Relaxed surfaces of Rh2MgGa (Fm-3m)

Miller indices refer to the conventional cell with roughly a = 6.0 Å. A slab's termination, or an adsorbate's site, needn't be the most stable one. Unless it was free, the lattice is the bulk crystal's, which may come from another functional.

A (110) slab (7 Ga, 7 Mg and 14 Rh atoms), relaxed in r2SCAN:
28
Lattice="4.2812 0 0 0 6.0546 0 0 0 27.1836" pbc="T T F"
Mg 0 0 6.944
Ga 0 3.027 7.218
Rh 2.141 1.575 7.279
Rh 2.141 4.48 7.279
Ga 2.141 0 9.295
Rh 0 1.485 9.3
Rh 0 4.57 9.3
Mg 2.141 3.027 9.377
Ga 0 3.027 11.435
Mg 0 0 11.454
Rh 2.141 1.504 11.46
Rh 2.141 4.551 11.46
Ga 2.141 0 13.592
Rh 0 1.518 13.592
Mg 2.141 3.027 13.592
Rh 0 4.537 13.592
Mg 0 0 15.729
Rh 2.141 1.504 15.724
Ga 0 3.027 15.749
Rh 2.141 4.551 15.724
Mg 2.141 3.027 17.807
Ga 2.141 0 17.888
Rh 0 1.485 17.884
Rh 0 4.57 17.884
Rh 2.141 1.575 19.905
Rh 2.141 4.48 19.905
Ga 0 3.027 19.966
Mg 0 0 20.24

A (331) slab (16 Ga, 16 Mg and 32 Rh atoms), relaxed in r2SCAN:
64
Lattice="4.2812 0 0 0 18.6614 0 0 0 25.4521" pbc="T T F"
Mg 0 0.049 7.162
Rh 0 7.781 7.689
Rh 2.141 17.156 7.668
Ga 2.141 6.454 7.948
Ga 0 15.725 7.939
Mg 2.141 3.398 8.286
Rh 0 4.991 8.335
Mg 0 12.699 8.335
Rh 2.141 14.32 8.306
Rh 0 1.956 8.978
Rh 2.141 11.229 8.983
Ga 2.141 0.506 9.249
Ga 0 9.789 9.225
Rh 2.141 8.396 9.606
Rh 0 17.715 9.61
Mg 0 6.903 10.035
Mg 2.141 16.212 10.032
Rh 2.141 5.366 10.309
Rh 0 14.689 10.296
Ga 0 3.937 10.63
Ga 2.141 13.226 10.605
Rh 2.141 2.484 10.945
Rh 0 11.789 10.952
Mg 0 0.993 11.368
Mg 2.141 10.316 11.358
Rh 0 8.863 11.707
Rh 2.141 18.19 11.688
Ga 2.141 7.359 12.017
Ga 0 16.673 12.036
Rh 0 5.884 12.402
Rh 2.141 15.194 12.396
Mg 2.141 4.432 12.735
Mg 0 13.738 12.717
Rh 0 2.977 13.056
Rh 2.141 12.286 13.05
Ga 2.141 1.498 13.416
Ga 0 10.811 13.435
Rh 2.141 9.307 13.745
Rh 0 18.641 13.764
Mg 0 7.854 14.094
Mg 2.141 17.177 14.084
Rh 2.141 6.381 14.5
Rh 0 15.686 14.507
Ga 0 4.945 14.847
Ga 2.141 14.233 14.822
Rh 0 12.804 15.143
Rh 2.141 3.482 15.157
Mg 0 1.958 15.42
Mg 2.141 11.268 15.417
Rh 2.141 0.455 15.842
Rh 0 9.775 15.846
Ga 2.141 8.381 16.227
Ga 0 17.664 16.203
Rh 0 6.942 16.469
Rh 2.141 16.215 16.474
Rh 0 3.85 17.146
Mg 2.141 5.471 17.117
Rh 2.141 13.179 17.117
Mg 0 14.772 17.166
Ga 2.141 2.446 17.513
Ga 0 11.716 17.504
Rh 0 1.014 17.784
Rh 2.141 10.389 17.763
Mg 2.141 18.121 18.29

A (210) slab (16 Ga, 16 Mg and 32 Rh atoms), relaxed in r2SCAN:
64
Lattice="6.0546 0 0 0 13.5384 0 0 0 25.1707" pbc="T T F"
Rh 1.523 6.065 7.4
Rh 4.532 6.065 7.4
Mg 0 3.967 7.652
Mg 3.027 10.738 7.765
Ga 3.027 4.1 7.904
Ga 0 10.601 8.03
Rh 1.507 8.748 8.548
Rh 4.548 8.748 8.548
Rh 1.586 2.107 8.643
Rh 4.469 2.107 8.643
Mg 0 0.017 8.95
Ga 3.027 0.066 9.237
Ga 0 6.773 9.252
Mg 3.027 6.762 9.3
Rh 1.531 11.559 9.779
Rh 4.523 11.559 9.779
Rh 1.48 4.732 9.901
Rh 4.575 4.732 9.901
Ga 3.027 9.481 10.493
Ga 0 2.692 10.562
Mg 0 9.483 10.56
Mg 3.027 2.724 10.651
Rh 1.482 0.652 11.215
Rh 4.573 0.652 11.215
Rh 1.506 7.446 11.269
Rh 4.549 7.446 11.269
Mg 0 5.406 11.921
Ga 3.027 5.389 11.901
Ga 0 12.186 11.89
Mg 3.027 12.196 11.884
Rh 1.493 3.374 12.615
Rh 4.562 3.374 12.615
Rh 1.534 10.164 12.556
Rh 4.52 10.164 12.556
Mg 3.027 8.132 13.25
Mg 0 1.342 13.286
Ga 3.027 1.352 13.281
Ga 0 8.149 13.27
Rh 1.522 6.092 13.902
Rh 4.533 6.092 13.902
Rh 1.545 12.886 13.956
Rh 4.509 12.886 13.956
Mg 0 10.814 14.519
Mg 3.027 4.056 14.61
Ga 3.027 10.847 14.609
Ga 0 4.057 14.678
Rh 1.547 8.806 15.269
Rh 4.507 8.806 15.269
Rh 1.496 1.98 15.391
Rh 4.558 1.98 15.391
Mg 0 6.777 15.871
Ga 3.027 6.765 15.919
Ga 0 13.472 15.934
Mg 3.027 13.521 16.221
Rh 1.441 11.431 16.528
Rh 4.613 11.431 16.528
Rh 1.521 4.791 16.623
Rh 4.534 4.791 16.623
Ga 3.027 2.937 17.14
Ga 0 9.439 17.267
Mg 0 2.8 17.406
Mg 3.027 9.571 17.519
Rh 1.505 7.473 17.771
Rh 4.55 7.473 17.771

A (111) slab (4 Ga, 4 Mg and 8 Rh atoms), relaxed in r2SCAN with the first 6 atoms held:
16
Lattice="4.2812 0 0 -2.1406 3.7076 0 0 0 27.4485" pbc="T T F"
Rh 2.141 1.236 11.539
Ga 0 0 12.413
Rh 0 2.472 13.287
Mg 2.141 1.236 14.161
Rh 0 0 15.035
Ga 0 2.472 15.909
Mg 0 0 7.112
Rh 0 2.472 8.153
Ga 2.141 1.236 8.908
Rh 0 0 9.746
Mg 0 2.472 10.701
Rh 2.141 1.236 16.757
Mg 0 0 17.63
Rh 0 2.472 18.53
Ga 2.141 1.236 19.417
Rh 0 0 20.115
